Relaxed structures from a DFT study of P on Co's site in Co (P63/mmc)

They can include metastable forms and reference structures, such as a clean host or a free molecule. Learned potentials proposed many of the starting structures, and made any amorphous part.

A periodic cell (Co95P, net moment 158.1 μB), relaxed in RPBE:
96
Lattice="10.0649 0 0 -5.0325 8.7165 0 0 0 12.2159" pbc="T T T"
P 0.002 1.452 1.015
Co 2.514 1.461 1.013
Co 5.035 1.456 1.013
Co 7.558 1.461 1.013
Co -1.256 3.625 1.013
Co 1.264 3.625 1.013
Co 3.78 3.634 1.013
Co 6.293 3.633 1.013
Co -2.514 5.811 1.013
Co 0.004 5.817 1.013
Co 2.521 5.81 1.013
Co 5.036 5.81 1.013
Co -3.779 7.993 1.013
Co -1.251 7.989 1.013
Co 1.259 7.99 1.013
Co 3.786 7.991 1.012
Co 3.778 0.727 3.044
Co 6.293 0.727 3.045
Co 5.036 2.906 3.049
Co -1.254 5.088 3.045
Co 1.262 5.087 3.045
Co 3.777 5.086 3.05
Co 6.295 5.086 3.05
Co -2.511 7.264 3.044
Co 0.004 7.265 3.049
Co 2.519 7.263 3.044
Co 1.253 0.732 3.053
Co 8.817 0.731 3.055
Co 0.003 2.898 3.054
Co 2.528 2.912 3.056
Co 7.544 2.912 3.056
Co 5.036 7.254 3.056
Co 2.518 1.449 5.077
Co 7.554 1.45 5.078
Co 0.003 1.454 5.087
Co 5.036 1.453 5.084
Co -1.249 3.635 5.077
Co 1.256 3.635 5.077
Co 3.777 3.633 5.089
Co 6.295 3.633 5.089
Co -2.511 5.813 5.083
Co 0.004 5.814 5.083
Co 2.518 5.813 5.084
Co 5.036 5.814 5.089
Co -3.767 7.996 5.077
Co -1.253 7.991 5.083
Co 1.261 7.991 5.083
Co 3.774 7.995 5.078
Co 1.262 0.728 7.121
Co 3.776 0.729 7.12
Co 6.296 0.729 7.121
Co 8.81 0.728 7.121
Co 0.004 2.907 7.12
Co 2.517 2.905 7.121
Co 5.036 2.904 7.121
Co 7.556 2.905 7.121
Co -1.255 5.085 7.121
Co 1.262 5.084 7.121
Co 3.776 5.087 7.121
Co 6.297 5.087 7.121
Co -2.514 7.266 7.121
Co 0.004 7.265 7.121
Co 2.521 7.266 7.121
Co 5.036 7.269 7.121
Co 2.518 1.449 9.165
Co 7.554 1.449 9.164
Co 0.004 1.453 9.154
Co 5.036 1.453 9.159
Co -1.248 3.635 9.164
Co 1.256 3.634 9.165
Co 3.777 3.633 9.153
Co 6.296 3.633 9.153
Co -2.511 5.813 9.158
Co 0.004 5.814 9.158
Co 2.519 5.813 9.159
Co 5.036 5.814 9.152
Co -3.767 7.996 9.164
Co -1.253 7.991 9.159
Co 1.261 7.991 9.159
Co 3.774 7.995 9.164
Co 1.254 0.732 11.188
Co 3.779 0.727 11.196
Co 6.293 0.727 11.197
Co 8.818 0.732 11.186
Co 0.004 2.897 11.188
Co 2.529 2.912 11.184
Co 5.036 2.906 11.191
Co 7.544 2.912 11.185
Co -1.254 5.088 11.197
Co 1.262 5.087 11.196
Co 3.777 5.086 11.191
Co 6.295 5.086 11.192
Co -2.511 7.264 11.197
Co 0.004 7.266 11.192
Co 2.518 7.264 11.197
Co 5.037 7.254 11.185

A periodic cell (Co95P, net moment 155.3 μB), relaxed in RPBE:
96
Lattice="10.0649 0 0 -5.0325 8.7165 0 0 0 12.2159" pbc="T T T"
P 0 1.453 1.018
Co 2.511 1.459 1.018
Co 5.032 1.454 1.018
Co 7.554 1.459 1.018
Co -1.261 3.624 1.018
Co 1.261 3.624 1.018
Co 3.777 3.633 1.018
Co 6.288 3.633 1.018
Co -2.517 5.81 1.018
Co 0 5.816 1.018
Co 2.517 5.81 1.018
Co 5.032 5.808 1.018
Co -3.783 7.991 1.018
Co -1.254 7.988 1.018
Co 1.254 7.988 1.018
Co 3.783 7.991 1.018
Co 3.776 0.726 3.049
Co 6.289 0.726 3.049
Co -1.258 5.086 3.049
Co 1.258 5.086 3.049
Co -2.515 7.263 3.049
Co 2.515 7.263 3.049
Co 1.252 0.73 3.062
Co 8.813 0.73 3.062
Co 0 2.899 3.062
Co 2.526 2.911 3.06
Co 5.032 2.906 3.056
Co 7.539 2.911 3.06
Co 3.775 5.084 3.056
Co 6.29 5.084 3.056
Co 0 7.264 3.055
Co 5.032 7.252 3.06
Co 2.515 1.448 5.083
Co 7.55 1.448 5.083
Co 0 1.453 5.096
Co 5.032 1.452 5.089
Co -1.253 3.633 5.083
Co 1.253 3.633 5.083
Co 3.773 3.631 5.094
Co 6.292 3.631 5.094
Co -2.515 5.812 5.089
Co 0 5.812 5.089
Co 2.515 5.812 5.089
Co 5.032 5.813 5.094
Co -3.771 7.994 5.083
Co -1.257 7.99 5.089
Co 1.257 7.99 5.089
Co 3.771 7.994 5.083
Co 1.259 0.726 7.126
Co 3.773 0.727 7.126
Co 6.292 0.727 7.126
Co 8.806 0.726 7.126
Co 0 2.906 7.126
Co 2.514 2.904 7.126
Co 5.032 2.904 7.126
Co 7.551 2.904 7.126
Co -1.258 5.083 7.126
Co 1.258 5.083 7.126
Co 3.773 5.086 7.126
Co 6.292 5.086 7.126
Co -2.517 7.265 7.126
Co 0 7.264 7.126
Co 2.517 7.265 7.126
Co 5.032 7.266 7.126
Co 2.515 1.448 9.169
Co 7.55 1.448 9.169
Co 0 1.453 9.156
Co 5.032 1.452 9.163
Co -1.253 3.633 9.169
Co 1.253 3.633 9.169
Co 3.773 3.631 9.158
Co 6.292 3.631 9.158
Co -2.515 5.812 9.163
Co 0 5.812 9.163
Co 2.515 5.812 9.163
Co 5.032 5.813 9.158
Co -3.771 7.994 9.169
Co -1.257 7.99 9.163
Co 1.257 7.99 9.163
Co 3.771 7.994 9.169
Co 1.252 0.73 11.19
Co 3.776 0.726 11.203
Co 6.289 0.726 11.203
Co 8.813 0.73 11.19
Co 0 2.899 11.19
Co 2.526 2.911 11.192
Co 5.032 2.906 11.195
Co 7.539 2.911 11.192
Co -1.258 5.086 11.203
Co 1.258 5.086 11.203
Co 3.775 5.084 11.195
Co 6.29 5.084 11.195
Co -2.515 7.263 11.203
Co 0 7.264 11.197
Co 2.515 7.263 11.203
Co 5.032 7.252 11.192

A periodic cell (Co95P, net moment 147.8 μB), relaxed in PBEsol:
96
Lattice="9.825 0 0 -4.9125 8.5087 0 0 0 11.9028" pbc="T T T"
P 0 1.418 0.992
Co 2.451 1.425 0.992
Co 4.912 1.419 0.992
Co 7.374 1.425 0.992
Co -1.232 3.537 0.992
Co 1.232 3.537 0.992
Co 3.686 3.546 0.992
Co 6.139 3.546 0.992
Co -2.457 5.672 0.992
Co 0 5.676 0.992
Co 2.457 5.672 0.992
Co 4.912 5.67 0.992
Co -3.693 7.801 0.992
Co -1.225 7.798 0.992
Co 1.225 7.798 0.992
Co 3.693 7.801 0.992
Co 1.222 0.712 2.981
Co 3.685 0.709 2.972
Co 6.14 0.709 2.972
Co 8.603 0.712 2.981
Co 0 2.829 2.981
Co 2.464 2.84 2.979
Co 4.912 2.836 2.978
Co 7.361 2.84 2.979
Co -1.228 4.964 2.972
Co 1.228 4.964 2.972
Co 3.684 4.963 2.978
Co 6.14 4.963 2.978
Co -2.456 7.09 2.972
Co 0 7.091 2.976
Co 2.456 7.09 2.972
Co 4.912 7.082 2.979
Co 0 1.418 4.956
Co 2.454 1.414 4.956
Co 4.912 1.417 4.959
Co 7.371 1.414 4.956
Co -1.223 3.546 4.956
Co 1.223 3.546 4.956
Co 3.683 3.545 4.962
Co 6.142 3.545 4.962
Co -2.456 5.673 4.959
Co 0 5.673 4.957
Co 2.456 5.673 4.959
Co 4.912 5.674 4.962
Co -3.682 7.803 4.956
Co -1.228 7.799 4.957
Co 1.228 7.799 4.957
Co 3.682 7.803 4.956
Co 1.228 0.709 6.943
Co 3.683 0.709 6.943
Co 6.142 0.709 6.943
Co 8.597 0.709 6.943
Co 0 2.836 6.943
Co 2.455 2.835 6.943
Co 4.912 2.835 6.943
Co 7.37 2.835 6.943
Co -1.227 4.962 6.943
Co 1.227 4.962 6.943
Co 3.683 4.964 6.943
Co 6.142 4.964 6.943
Co -2.457 7.092 6.943
Co 0 7.091 6.943
Co 2.457 7.092 6.943
Co 4.912 7.093 6.943
Co 0 1.418 8.931
Co 2.454 1.414 8.931
Co 4.912 1.417 8.928
Co 7.371 1.414 8.931
Co -1.223 3.546 8.931
Co 1.223 3.546 8.931
Co 3.683 3.545 8.924
Co 6.142 3.545 8.924
Co -2.456 5.673 8.928
Co 0 5.673 8.929
Co 2.456 5.673 8.928
Co 4.912 5.674 8.924
Co -3.682 7.803 8.931
Co -1.228 7.799 8.929
Co 1.228 7.799 8.929
Co 3.682 7.803 8.931
Co 1.222 0.712 10.906
Co 3.685 0.709 10.915
Co 6.14 0.709 10.915
Co 8.603 0.712 10.906
Co 0 2.829 10.906
Co 2.464 2.84 10.907
Co 4.912 2.836 10.909
Co 7.361 2.84 10.907
Co -1.228 4.964 10.915
Co 1.228 4.964 10.915
Co 3.684 4.963 10.909
Co 6.14 4.963 10.909
Co -2.456 7.09 10.915
Co 0 7.091 10.911
Co 2.456 7.09 10.915
Co 4.912 7.082 10.907
